Relaxed structures from a DFT study of the etch step (*N)2(*NH)Si(OH) + H2O(g) → (*N)2Si(OH)2···*NH2 (H2O adding across the Si-N back bond (to *NH)) on β-Si3N4(0001) with 6.0 OH and 6.0 NH per nm²

They can include metastable forms, forms that only their symmetry keeps from distorting, and reference structures, such as a clean host or a free molecule. Many lattices were held, and may come from another functional. Learned potentials proposed many of the starting structures, and made any amorphous part.

A slab (38 H, 60 N, 10 O and 45 Si atoms), relaxed in r2SCAN+rVV10 with the first 60 atoms held:
153
Lattice="13.1581 0 0 -6.5791 11.3953 0 0 0 25" pbc="T T F"
H 10.907 0.976 6
H 6.859 1.361 6
H 1.971 1.461 6
H 4.328 4.775 6
H 0.28 5.159 6
H 8.55 5.26 6
H -2.251 8.573 6
H 6.859 8.958 6
H 1.971 9.058 6
H 4.546 1.866 6.36
H -0.657 2.727 6.36
H 9.269 3.005 6.359
H -2.033 5.664 6.36
H 5.922 6.525 6.36
H 2.689 6.803 6.359
H 4.546 9.463 6.36
H -0.657 10.323 6.36
H -3.89 10.602 6.359
N 8.772 0 7.197
Si 10.487 0.212 7.197
Si 7.731 1.379 7.197
Si 1.52 2.207 7.197
N -0.203 2.392 7.197
N 4.609 2.426 7.197
N 8.752 2.779 7.197
N 2.193 3.798 7.197
Si 3.908 4.011 7.197
Si 1.152 5.177 7.197
Si 8.099 6.006 7.197
N -1.97 6.225 7.197
N 6.376 6.191 7.197
N 2.173 6.577 7.197
N -4.386 7.597 7.197
Si -2.672 7.809 7.197
Si 7.731 8.975 7.197
Si 1.52 9.804 7.197
N -0.203 9.989 7.197
N 4.609 10.023 7.197
N -4.406 10.375 7.197
N 4.386 0 8.649
N 10.985 1.02 8.649
N 1.97 1.372 8.649
N 6.783 1.406 8.649
Si 5.059 1.591 8.649
Si -1.152 2.42 8.649
Si 9.251 3.586 8.649
N -2.193 3.799 8.649
N 4.406 4.818 8.649
N 0.203 5.205 8.649
N 8.549 5.171 8.649
Si -1.52 5.389 8.649
Si 5.427 6.218 8.649
Si 2.672 7.384 8.649
N 4.386 7.597 8.649
N -2.173 8.617 8.649
N 1.97 8.969 8.649
N 6.782 9.003 8.649
Si 5.059 9.188 8.649
Si -1.152 10.017 8.649
Si -3.908 11.183 8.649
N 8.774 0 10.125
Si 10.493 0.193 10.1
Si 7.737 1.389 10.1
Si 1.523 2.212 10.103
N -0.215 2.408 10.102
N 4.614 2.41 10.098
N 8.769 2.788 10.099
N 2.197 3.803 10.108
Si 3.918 3.997 10.096
Si 1.164 5.189 10.092
Si 8.082 6.008 10.096
N -1.963 6.211 10.095
N 6.357 6.187 10.099
N 2.18 6.593 10.102
N -4.381 7.59 10.106
Si -2.666 7.801 10.1
Si 7.739 8.975 10.098
Si 1.5 9.804 10.101
N -0.222 9.998 10.099
N 4.622 10.008 10.102
N -4.401 10.384 10.096
Si -1.204 2.424 11.508
N 4.418 4.787 11.549
N 0.214 5.199 11.542
N 8.511 5.17 11.547
N -2.162 8.594 11.549
N 6.799 8.955 11.54
N 4.379 0.003 11.643
N 10.995 1.004 11.562
N 1.953 1.388 11.55
N 6.797 1.438 11.552
Si 5.071 1.583 11.563
Si 9.23 3.608 11.562
Si -1.506 5.404 11.558
Si 5.414 6.2 11.565
Si 2.664 7.409 11.565
N 1.939 8.973 11.551
Si 5.092 9.17 11.561
Si -1.172 10.008 11.566
Si -3.927 11.194 11.566
N -2.201 3.812 11.656
N 4.382 7.587 11.656
N 4.576 10.045 12.928
N -4.447 10.325 12.924
Si 10.47 0.19 13.02
Si 7.728 1.357 13.018
N -0.194 2.436 13.012
N 4.55 2.433 12.974
N 8.766 2.726 12.967
Si 3.881 4.014 13.009
Si 1.16 5.161 12.998
Si 8.113 6.017 13.014
N 6.405 6.207 12.979
N -2.012 6.25 12.963
N 2.167 6.539 12.973
Si -2.695 7.84 13.026
Si 7.73 8.954 13.02
Si 1.539 9.813 13.022
N -0.164 10.023 12.961
N 8.771 0.004 13.139
Si 1.627 2.16 13.076
N 2.179 3.793 13.105
N 8.773 7.585 13.113
H -0.384 3.307 13.538
H -0.664 1.735 13.614
H 4.088 1.809 13.644
H -2.493 5.631 13.619
H 2.934 6.452 13.642
H 6.095 6.917 13.645
H 9.514 2.681 13.657
H 4.454 9.456 13.746
H -0.492 10.7 13.651
H -4.186 10.801 13.787
H 6.014 1.958 14.246
H 5.241 5.197 14.249
H -0.589 5.708 14.2
O 11.026 1.031 14.314
O 1.97 1.303 14.34
O 6.756 1.335 14.327
H 8.412 4.246 14.278
O 4.322 4.886 14.317
O 0.141 5.064 14.278
O 8.644 5.187 14.319
H 1.835 8.049 14.285
O 6.775 8.908 14.338
H -1.298 8.953 14.293
O 2.031 8.997 14.344
O -2.213 8.639 14.355
H 6.64 9.781 14.772
H 11.732 0.599 14.871
H 0.885 0.573 15.007
O 0.067 0.049 15.411
H 0.18 0.084 16.367

A slab (38 H, 60 N, 10 O and 45 Si atoms), relaxed in r2SCAN+rVV10 with the first 60 atoms held:
153
Lattice="13.1581 0 0 -6.5791 11.3953 0 0 0 25" pbc="T T F"
H 10.907 0.976 6
H 6.859 1.361 6
H 1.971 1.461 6
H 4.328 4.775 6
H 0.28 5.159 6
H 8.55 5.26 6
H -2.251 8.573 6
H 6.859 8.958 6
H 1.971 9.058 6
H 4.546 1.866 6.36
H -0.657 2.727 6.36
H 9.269 3.005 6.359
H -2.033 5.664 6.36
H 5.922 6.525 6.36
H 2.689 6.803 6.359
H 4.546 9.463 6.36
H -0.657 10.323 6.36
H -3.89 10.602 6.359
N 8.772 0 7.197
Si 10.487 0.212 7.197
Si 7.731 1.379 7.197
Si 1.52 2.207 7.197
N -0.203 2.392 7.197
N 4.609 2.426 7.197
N 8.752 2.779 7.197
N 2.193 3.798 7.197
Si 3.908 4.011 7.197
Si 1.152 5.177 7.197
Si 8.099 6.006 7.197
N -1.97 6.225 7.197
N 6.376 6.191 7.197
N 2.173 6.577 7.197
N -4.386 7.597 7.197
Si -2.672 7.809 7.197
Si 7.731 8.975 7.197
Si 1.52 9.804 7.197
N -0.203 9.989 7.197
N 4.609 10.023 7.197
N -4.406 10.375 7.197
N 4.386 0 8.649
N 10.985 1.02 8.649
N 1.97 1.372 8.649
N 6.783 1.406 8.649
Si 5.059 1.591 8.649
Si -1.152 2.42 8.649
Si 9.251 3.586 8.649
N -2.193 3.799 8.649
N 4.406 4.818 8.649
N 0.203 5.205 8.649
N 8.549 5.171 8.649
Si -1.52 5.389 8.649
Si 5.427 6.218 8.649
Si 2.672 7.384 8.649
N 4.386 7.597 8.649
N -2.173 8.617 8.649
N 1.97 8.969 8.649
N 6.782 9.003 8.649
Si 5.059 9.188 8.649
Si -1.152 10.017 8.649
Si -3.908 11.183 8.649
N 8.768 -0.001 10.11
Si 10.487 0.202 10.1
Si 7.741 1.392 10.096
Si 1.505 2.21 10.095
N -0.22 2.391 10.099
N 4.616 2.411 10.098
N 8.763 2.794 10.1
N 2.193 3.799 10.12
Si 3.913 3.998 10.098
Si 1.159 5.189 10.1
Si 8.084 6.007 10.099
N -1.966 6.205 10.101
N 6.358 6.199 10.1
N 2.189 6.587 10.097
N -4.387 7.597 10.125
Si -2.665 7.793 10.098
Si 7.739 8.988 10.099
Si 1.505 9.806 10.095
N -0.22 9.99 10.098
N 4.612 10.007 10.1
N -4.389 10.386 10.097
N 1.968 1.38 11.538
N 6.803 1.433 11.546
N 4.421 4.793 11.549
N -2.164 8.591 11.549
N 1.942 8.968 11.544
Si -3.897 11.206 11.548
N 10.979 0.995 11.552
Si 5.085 1.591 11.56
Si -1.164 2.396 11.567
Si 9.246 3.604 11.566
N 0.221 5.228 11.551
N 8.519 5.177 11.553
Si -1.499 5.377 11.566
Si 5.413 6.207 11.562
Si 2.662 7.397 11.562
N 6.799 9.042 11.555
Si 5.073 9.189 11.563
Si -1.16 9.998 11.561
N 4.398 0.001 11.654
N 10.964 3.793 11.657
N 4.385 7.6 11.662
N -0.142 2.402 12.928
Si 10.474 0.232 13.032
Si 7.737 1.356 13.011
Si 1.54 2.22 13
N 4.574 2.445 12.968
N 8.762 2.733 12.974
Si 3.897 4.022 13.018
Si 1.145 5.145 13.025
Si 8.116 6.025 13.017
N -2.018 6.239 12.966
N 6.413 6.232 12.967
N 2.179 6.521 12.964
Si -2.686 7.815 13.016
Si 7.738 8.976 13.018
Si 1.534 9.813 13.006
N -0.17 10.01 12.971
N 4.569 10.036 12.989
N -4.366 10.339 12.971
N 2.19 11.388 13.109
N 2.203 3.795 13.153
N -4.389 7.611 13.155
H 4.113 1.823 13.634
H 9.528 2.652 13.645
H -2.463 5.616 13.642
H 2.947 6.435 13.631
H 6.099 6.937 13.635
H 4.038 9.416 13.606
H -3.561 10.185 13.583
H -0.464 10.738 13.625
H -0.588 2.782 13.756
H 1.985 0.378 14.041
H 5.932 9.55 14.058
H 6.031 1.954 14.244
H 8.449 4.243 14.246
H 5.28 5.197 14.245
H 1.877 8.033 14.24
H -1.31 9.007 14.232
O 10.888 1.111 14.325
O 2.044 1.332 14.29
O 6.753 1.307 14.313
O 4.361 4.89 14.32
O 0.19 5.132 14.343
O 8.634 5.194 14.322
H -0.533 5.775 14.286
O -2.228 8.693 14.314
O 2.072 8.984 14.307
O 6.729 9.021 14.307
H 11.668 0.826 14.869
H 0.606 0.814 15.53
H 6.645 10.781 15.698
O 12.971 0.315 15.787

A slab (38 H, 60 N, 10 O and 45 Si atoms), relaxed in r2SCAN+rVV10 with the first 60 atoms held:
153
Lattice="13.1581 0 0 -6.5791 11.3953 0 0 0 25" pbc="T T F"
H 10.907 0.976 6
H 6.859 1.361 6
H 1.971 1.461 6
H 4.328 4.775 6
H 0.28 5.159 6
H 8.55 5.26 6
H -2.251 8.573 6
H 6.859 8.958 6
H 1.971 9.058 6
H 4.546 1.866 6.36
H -0.657 2.727 6.36
H 9.269 3.005 6.359
H -2.033 5.664 6.36
H 5.922 6.525 6.36
H 2.689 6.803 6.359
H 4.546 9.463 6.36
H -0.657 10.323 6.36
H -3.89 10.602 6.359
N 8.772 0 7.197
Si 10.487 0.212 7.197
Si 7.731 1.379 7.197
Si 1.52 2.207 7.197
N -0.203 2.392 7.197
N 4.609 2.426 7.197
N 8.752 2.779 7.197
N 2.193 3.798 7.197
Si 3.908 4.011 7.197
Si 1.152 5.177 7.197
Si 8.099 6.006 7.197
N -1.97 6.225 7.197
N 6.376 6.191 7.197
N 2.173 6.577 7.197
N -4.386 7.597 7.197
Si -2.672 7.809 7.197
Si 7.731 8.975 7.197
Si 1.52 9.804 7.197
N -0.203 9.989 7.197
N 4.609 10.023 7.197
N -4.406 10.375 7.197
N 4.386 0 8.649
N 10.985 1.02 8.649
N 1.97 1.372 8.649
N 6.783 1.406 8.649
Si 5.059 1.591 8.649
Si -1.152 2.42 8.649
Si 9.251 3.586 8.649
N -2.193 3.799 8.649
N 4.406 4.818 8.649
N 0.203 5.205 8.649
N 8.549 5.171 8.649
Si -1.52 5.389 8.649
Si 5.427 6.218 8.649
Si 2.672 7.384 8.649
N 4.386 7.597 8.649
N -2.173 8.617 8.649
N 1.97 8.969 8.649
N 6.782 9.003 8.649
Si 5.059 9.188 8.649
Si -1.152 10.017 8.649
Si -3.908 11.183 8.649
Si 10.487 0.201 10.096
Si 7.738 1.389 10.095
Si 1.506 2.209 10.097
N -0.222 2.39 10.101
N 4.612 2.41 10.097
N 8.761 2.79 10.095
N 2.193 3.799 10.122
Si 3.913 3.999 10.099
Si 1.161 5.192 10.101
Si 8.083 6.009 10.095
N -1.963 6.204 10.101
N 6.358 6.197 10.099
N 2.189 6.591 10.101
N -4.382 7.594 10.111
Si -2.663 7.791 10.095
Si 7.742 8.981 10.099
Si 1.503 9.802 10.1
N -0.22 9.995 10.098
N 4.62 10.013 10.101
N -4.392 10.384 10.098
N 2.189 11.392 10.121
N 10.955 1.022 11.548
N 1.959 1.377 11.543
N 6.792 1.43 11.543
N 8.517 5.174 11.544
N -2.159 8.589 11.544
Si 5.071 1.586 11.558
Si -1.164 2.406 11.565
Si 9.242 3.608 11.553
N 4.42 4.793 11.55
N 0.222 5.224 11.552
Si -1.496 5.381 11.566
Si 5.415 6.21 11.564
Si 2.671 7.403 11.568
N 1.939 8.969 11.552
N 6.809 9.011 11.553
Si 5.09 9.193 11.567
Si -1.163 9.999 11.56
Si -3.912 11.198 11.557
N 10.961 3.798 11.661
N 4.391 7.604 11.661
N -2.193 11.391 11.658
N -0.157 2.383 12.941
N 4.583 10.084 12.934
Si 10.449 0.218 12.986
Si 7.716 1.363 13.006
Si 1.533 2.213 13.01
N 4.568 2.44 12.969
N 8.744 2.738 12.959
Si 3.892 4.02 13.017
Si 1.149 5.148 13.025
Si 8.117 6.023 13.008
N -2.006 6.239 12.97
N 6.413 6.227 12.97
N 2.184 6.522 12.965
Si -2.685 7.812 13.007
Si 7.727 8.958 13.03
Si 1.536 9.803 13.021
N -0.169 10.015 12.966
N -4.391 10.335 12.981
N 8.752 0.002 13.147
N -4.378 7.597 13.113
N 2.196 3.79 13.153
H 4.09 1.82 13.624
H 9.523 2.673 13.613
H -2.469 5.618 13.636
H 2.948 6.442 13.638
H 6.101 6.931 13.641
H -3.588 10.188 13.599
H -0.474 10.73 13.628
H -0.579 2.82 13.754
H 4.477 9.503 13.76
H 1.954 0.381 14.064
H 6.009 1.966 14.233
H 8.427 4.241 14.226
H 5.274 5.203 14.233
H -1.315 9.002 14.231
O 10.901 1.087 14.338
O 2.055 1.334 14.293
O 6.748 1.337 14.321
O 4.36 4.883 14.321
O 0.186 5.134 14.339
O 8.639 5.186 14.312
H -0.542 5.772 14.262
H 1.861 8.038 14.276
O -2.234 8.691 14.309
O 6.763 8.894 14.33
O 2.034 8.991 14.342
H 6.629 9.738 14.835
H 12.407 0.365 15.113
H 10.285 0.933 15.066
O 6.455 11.217 15.625
H 0.66 0.38 15.706

A slab (38 H, 60 N, 10 O and 45 Si atoms), relaxed in r2SCAN+rVV10 with the first 60 atoms held:
153
Lattice="13.1581 0 0 -6.5791 11.3953 0 0 0 25" pbc="T T F"
H 10.907 0.976 6
H 6.859 1.361 6
H 1.971 1.461 6
H 4.328 4.775 6
H 0.28 5.159 6
H 8.55 5.26 6
H -2.251 8.573 6
H 6.859 8.958 6
H 1.971 9.058 6
H 4.546 1.866 6.36
H -0.657 2.727 6.36
H 9.269 3.005 6.359
H -2.033 5.664 6.36
H 5.922 6.525 6.36
H 2.689 6.803 6.359
H 4.546 9.463 6.36
H -0.657 10.323 6.36
H -3.89 10.602 6.359
N 8.772 0 7.197
Si 10.487 0.212 7.197
Si 7.731 1.379 7.197
Si 1.52 2.207 7.197
N -0.203 2.392 7.197
N 4.609 2.426 7.197
N 8.752 2.779 7.197
N 2.193 3.798 7.197
Si 3.908 4.011 7.197
Si 1.152 5.177 7.197
Si 8.099 6.006 7.197
N -1.97 6.225 7.197
N 6.376 6.191 7.197
N 2.173 6.577 7.197
N -4.386 7.597 7.197
Si -2.672 7.809 7.197
Si 7.731 8.975 7.197
Si 1.52 9.804 7.197
N -0.203 9.989 7.197
N 4.609 10.023 7.197
N -4.406 10.375 7.197
N 4.386 0 8.649
N 10.985 1.02 8.649
N 1.97 1.372 8.649
N 6.783 1.406 8.649
Si 5.059 1.591 8.649
Si -1.152 2.42 8.649
Si 9.251 3.586 8.649
N -2.193 3.799 8.649
N 4.406 4.818 8.649
N 0.203 5.205 8.649
N 8.549 5.171 8.649
Si -1.52 5.389 8.649
Si 5.427 6.218 8.649
Si 2.672 7.384 8.649
N 4.386 7.597 8.649
N -2.173 8.617 8.649
N 1.97 8.969 8.649
N 6.782 9.003 8.649
Si 5.059 9.188 8.649
Si -1.152 10.017 8.649
Si -3.908 11.183 8.649
N 8.769 0 10.117
Si 10.488 0.202 10.1
Si 7.739 1.392 10.097
Si 1.509 2.214 10.097
N -0.219 2.388 10.101
N 4.618 2.411 10.098
N 8.769 2.79 10.1
N 2.193 3.804 10.109
Si 3.913 3.996 10.095
Si 1.159 5.19 10.097
Si 8.087 6.007 10.099
N -1.969 6.203 10.1
N 6.361 6.196 10.097
N 2.185 6.59 10.097
N -4.385 7.597 10.125
Si -2.662 7.793 10.101
Si 7.742 8.988 10.095
Si 1.501 9.806 10.096
N -0.223 9.993 10.101
N 4.609 10.006 10.097
N -4.397 10.391 10.099
N 1.977 1.398 11.541
N 6.802 1.433 11.549
N 4.425 4.791 11.544
N 0.218 5.233 11.547
N 1.942 8.972 11.546
N 6.79 9.009 11.541
Si 5.072 9.173 11.547
N 10.992 0.986 11.559
Si 5.079 1.589 11.562
Si -1.151 2.391 11.576
Si 9.255 3.601 11.563
N 8.523 5.17 11.551
Si -1.501 5.381 11.566
Si 5.415 6.201 11.557
Si 2.658 7.398 11.561
N -2.162 8.589 11.553
Si -1.172 10.003 11.564
Si -3.916 11.211 11.561
N 4.387 0.003 11.657
N -2.184 3.789 11.666
N 4.381 7.59 11.656
N -4.42 10.327 12.93
Si 10.479 0.21 13.025
Si 7.739 1.355 13.01
Si 1.556 2.22 13.015
N -0.137 2.382 12.953
N 4.574 2.445 12.973
N 8.774 2.726 12.971
Si 3.896 4.023 13.01
Si 1.147 5.153 13.014
Si 8.116 6.013 13.017
N -2.024 6.243 12.964
N 6.412 6.22 12.963
N 2.174 6.535 12.97
Si -2.693 7.827 13.024
Si 7.738 8.96 12.996
Si 1.527 9.814 13.008
N -0.173 10.019 12.971
N 4.566 10.01 12.982
N 2.204 3.813 13.111
N 2.197 11.389 13.123
N 8.764 7.596 13.162
H 4.11 1.824 13.637
H 9.54 2.652 13.64
H -2.473 5.62 13.637
H 2.953 6.427 13.623
H 6.098 6.923 13.632
H 4.005 9.394 13.578
H -0.478 10.734 13.633
H -0.544 2.888 13.735
H -3.81 10.465 13.729
H 5.882 9.476 13.986
H 6.025 1.954 14.227
H 8.441 4.224 14.233
H 5.277 5.193 14.237
H 1.885 8.026 14.214
O 6.759 1.321 14.316
O 2.137 1.44 14.321
O 4.355 4.894 14.315
O 0.181 5.123 14.328
O 8.623 5.175 14.324
H -0.548 5.761 14.256
O -2.226 8.67 14.339
H -1.313 8.991 14.257
O 2.066 8.98 14.307
O 6.707 9.005 14.286
O 10.916 1.038 14.359
H 11.797 0.846 14.722
H 1.513 0.854 14.797
H 6.87 10.458 15.326
O 0.211 0.006 15.591
H 0.203 0.022 16.554

A slab (38 H, 60 N, 10 O and 45 Si atoms), relaxed in r2SCAN+rVV10 with the first 60 atoms held:
153
Lattice="13.1581 0 0 -6.5791 11.3953 0 0 0 25" pbc="T T F"
H 10.907 0.976 6
H 6.859 1.361 6
H 1.971 1.461 6
H 4.328 4.775 6
H 0.28 5.159 6
H 8.55 5.26 6
H -2.251 8.573 6
H 6.859 8.958 6
H 1.971 9.058 6
H 4.546 1.866 6.36
H -0.657 2.727 6.36
H 9.269 3.005 6.359
H -2.033 5.664 6.36
H 5.922 6.525 6.36
H 2.689 6.803 6.359
H 4.546 9.463 6.36
H -0.657 10.323 6.36
H -3.89 10.602 6.359
N 8.772 0 7.197
Si 10.487 0.212 7.197
Si 7.731 1.379 7.197
Si 1.52 2.207 7.197
N -0.203 2.392 7.197
N 4.609 2.426 7.197
N 8.752 2.779 7.197
N 2.193 3.798 7.197
Si 3.908 4.011 7.197
Si 1.152 5.177 7.197
Si 8.099 6.006 7.197
N -1.97 6.225 7.197
N 6.376 6.191 7.197
N 2.173 6.577 7.197
N -4.386 7.597 7.197
Si -2.672 7.809 7.197
Si 7.731 8.975 7.197
Si 1.52 9.804 7.197
N -0.203 9.989 7.197
N 4.609 10.023 7.197
N -4.406 10.375 7.197
N 4.386 0 8.649
N 10.985 1.02 8.649
N 1.97 1.372 8.649
N 6.783 1.406 8.649
Si 5.059 1.591 8.649
Si -1.152 2.42 8.649
Si 9.251 3.586 8.649
N -2.193 3.799 8.649
N 4.406 4.818 8.649
N 0.203 5.205 8.649
N 8.549 5.171 8.649
Si -1.52 5.389 8.649
Si 5.427 6.218 8.649
Si 2.672 7.384 8.649
N 4.386 7.597 8.649
N -2.173 8.617 8.649
N 1.97 8.969 8.649
N 6.782 9.003 8.649
Si 5.059 9.188 8.649
Si -1.152 10.017 8.649
Si -3.908 11.183 8.649
Si 10.489 0.185 10.087
Si 7.743 1.378 10.089
N -0.215 2.393 10.091
N 4.622 2.418 10.09
N 8.772 2.777 10.091
N 2.195 3.788 10.118
Si 3.91 3.999 10.091
Si 1.165 5.171 10.092
Si 8.084 6.015 10.093
N -1.961 6.209 10.099
N 6.361 6.2 10.093
N 2.175 6.587 10.097
N -4.381 7.6 10.118
Si -2.663 7.8 10.102
Si 7.745 8.997 10.096
Si 1.491 9.797 10.098
N -0.228 9.995 10.104
N 4.617 10.004 10.101
N -4.405 10.407 10.109
N 2.196 11.383 10.12
Si 1.525 2.185 10.166
N 6.81 1.402 11.532
Si -1.2 2.406 11.488
Si 9.232 3.6 11.547
N 4.4 4.824 11.522
N 0.221 5.183 11.55
N 8.513 5.162 11.539
N 6.788 8.972 11.533
N 10.992 0.982 11.556
Si 5.088 1.6 11.55
N 10.956 3.797 11.641
Si -1.5 5.388 11.556
Si 5.414 6.21 11.55
Si 2.656 7.395 11.559
N -2.158 8.585 11.555
N 1.925 8.962 11.552
Si 5.084 9.167 11.553
Si -1.193 10.018 11.565
Si -3.944 11.231 11.6
N 4.375 0.021 11.65
N 1.916 1.401 11.663
N 4.374 7.595 11.66
N 4.699 2.516 12.945
N 8.764 2.709 12.945
N -4.436 10.26 12.912
Si 10.436 0.181 12.983
Si 7.72 1.347 13.001
N -0.22 2.4 12.96
Si 3.922 4.035 12.989
Si 1.186 5.131 12.999
Si 8.107 5.988 13.012
N -2.01 6.23 12.967
N 6.407 6.203 12.959
N 2.171 6.532 12.974
Si -2.695 7.82 13.025
Si 7.728 8.91 13
Si 1.501 9.793 13.014
N -0.192 10.021 12.974
N 4.558 10.021 12.965
N 2.23 3.792 13.137
N 8.771 7.554 13.146
N 2.174 11.371 13.146
Si 1.633 2.174 13.375
H -0.451 3.258 13.478
H -0.643 1.707 13.598
H 4.177 1.876 13.569
H 9.523 2.659 13.622
H -2.502 5.61 13.614
H 2.958 6.419 13.617
H 6.11 6.92 13.624
H 4.074 9.383 13.6
H -0.499 10.733 13.639
H -3.945 10.518 13.76
O 2.791 1.133 14.066
H 6.021 1.964 14.194
H 8.395 4.196 14.234
H 5.266 5.217 14.247
H -0.58 5.681 14.184
H 1.872 8.017 14.237
H 6.027 9.521 14.225
O 10.98 1.09 14.258
O 6.76 1.334 14.318
O 4.341 4.925 14.301
O 0.159 5.047 14.282
O 8.62 5.138 14.311
O -2.216 8.634 14.349
O 6.735 8.86 14.302
H -1.314 8.981 14.253
O 2.041 8.973 14.321
H 2.629 1.196 15.018
O 1.025 2.259 15.017
H 10.804 0.752 15.142
H 0.633 3.104 15.263

A slab (38 H, 60 N, 10 O and 45 Si atoms), relaxed in r2SCAN+rVV10 with the first 60 atoms held:
153
Lattice="13.1581 0 0 -6.5791 11.3953 0 0 0 25" pbc="T T F"
H 10.907 0.976 6
H 6.859 1.361 6
H 1.971 1.461 6
H 4.328 4.775 6
H 0.28 5.159 6
H 8.55 5.26 6
H -2.251 8.573 6
H 6.859 8.958 6
H 1.971 9.058 6
H 4.546 1.866 6.36
H -0.657 2.727 6.36
H 9.269 3.005 6.359
H -2.033 5.664 6.36
H 5.922 6.525 6.36
H 2.689 6.803 6.359
H 4.546 9.463 6.36
H -0.657 10.323 6.36
H -3.89 10.602 6.359
N 8.772 0 7.197
Si 10.487 0.212 7.197
Si 7.731 1.379 7.197
Si 1.52 2.207 7.197
N -0.203 2.392 7.197
N 4.609 2.426 7.197
N 8.752 2.779 7.197
N 2.193 3.798 7.197
Si 3.908 4.011 7.197
Si 1.152 5.177 7.197
Si 8.099 6.006 7.197
N -1.97 6.225 7.197
N 6.376 6.191 7.197
N 2.173 6.577 7.197
N -4.386 7.597 7.197
Si -2.672 7.809 7.197
Si 7.731 8.975 7.197
Si 1.52 9.804 7.197
N -0.203 9.989 7.197
N 4.609 10.023 7.197
N -4.406 10.375 7.197
N 4.386 0 8.649
N 10.985 1.02 8.649
N 1.97 1.372 8.649
N 6.783 1.406 8.649
Si 5.059 1.591 8.649
Si -1.152 2.42 8.649
Si 9.251 3.586 8.649
N -2.193 3.799 8.649
N 4.406 4.818 8.649
N 0.203 5.205 8.649
N 8.549 5.171 8.649
Si -1.52 5.389 8.649
Si 5.427 6.218 8.649
Si 2.672 7.384 8.649
N 4.386 7.597 8.649
N -2.173 8.617 8.649
N 1.97 8.969 8.649
N 6.782 9.003 8.649
Si 5.059 9.188 8.649
Si -1.152 10.017 8.649
Si -3.908 11.183 8.649
Si 10.502 0.194 10.102
Si 7.746 1.381 10.092
Si 1.517 2.188 10.145
N -0.217 2.406 10.1
N 4.62 2.411 10.095
N 8.764 2.785 10.093
N 2.193 3.782 10.117
Si 3.91 3.994 10.095
Si 1.162 5.17 10.095
Si 8.075 6.008 10.099
N -1.963 6.224 10.088
N 6.35 6.185 10.102
N 2.177 6.581 10.094
N 8.767 7.595 10.117
Si -2.673 7.807 10.095
Si 7.744 8.99 10.094
Si 1.505 9.801 10.099
N -0.218 9.994 10.098
N 4.622 10.004 10.102
N -4.389 10.387 10.097
N 2.206 11.39 10.124
N 6.817 1.409 11.542
Si -1.219 2.448 11.494
N 4.376 4.795 11.548
N 0.213 5.192 11.549
N 8.498 5.171 11.55
Si -1.507 5.414 11.546
N -2.184 8.609 11.54
N 1.943 8.961 11.546
N 6.803 9.017 11.544
N 11.02 0.994 11.57
N 1.896 1.344 11.619
Si 5.097 1.597 11.558
Si 9.221 3.615 11.551
N 10.934 3.829 11.598
Si 5.404 6.18 11.568
Si 2.668 7.39 11.552
Si 5.085 9.163 11.555
Si -1.17 10.007 11.559
Si -3.909 11.195 11.569
N 4.391 0.012 11.653
N 4.386 7.584 11.652
N 8.776 2.715 12.949
N -1.989 6.276 12.922
N -4.35 10.263 12.948
Si 10.485 0.187 13.025
Si 7.744 1.346 13.009
N 4.649 2.475 12.952
N -0.294 2.658 13.011
Si 3.833 3.976 13
Si 1.188 5.124 12.983
Si 8.113 5.992 13.032
N 6.404 6.197 12.971
N 2.198 6.504 12.956
Si -2.688 7.815 13.009
Si 7.744 8.918 13.001
Si 1.533 9.803 13.011
N -0.166 10.017 12.962
N 4.559 10 12.965
N 2.13 3.706 13.123
N 8.774 7.568 13.147
N 2.208 11.382 13.147
Si 1.47 1.988 13.239
H -0.432 3.617 13.329
H 4.156 1.863 13.618
H 2.986 6.395 13.598
H 6.088 6.892 13.648
H 4.049 9.376 13.593
H -3.596 10.204 13.632
H -0.476 10.72 13.634
H -0.88 2.135 13.675
H 9.5 2.724 13.663
H -1.957 5.756 13.791
O 0.492 0.688 13.927
H -5.563 11.264 13.888
H 5.984 9.52 14.148
H 6.027 1.954 14.199
H 1.867 8.003 14.204
O 6.767 1.328 14.315
H 8.325 4.236 14.329
O 4.26 4.878 14.306
O 0.149 5.164 14.281
H 5.189 5.155 14.259
O -2.234 8.669 14.326
H -1.305 8.947 14.268
O 6.752 8.936 14.299
O 2.055 8.953 14.306
O 11.041 0.979 14.351
O 2.649 1.637 14.427
O 8.593 5.165 14.352
H 11.971 0.693 14.525
H 2.378 0.924 15.009
H 0.559 4.832 15.088
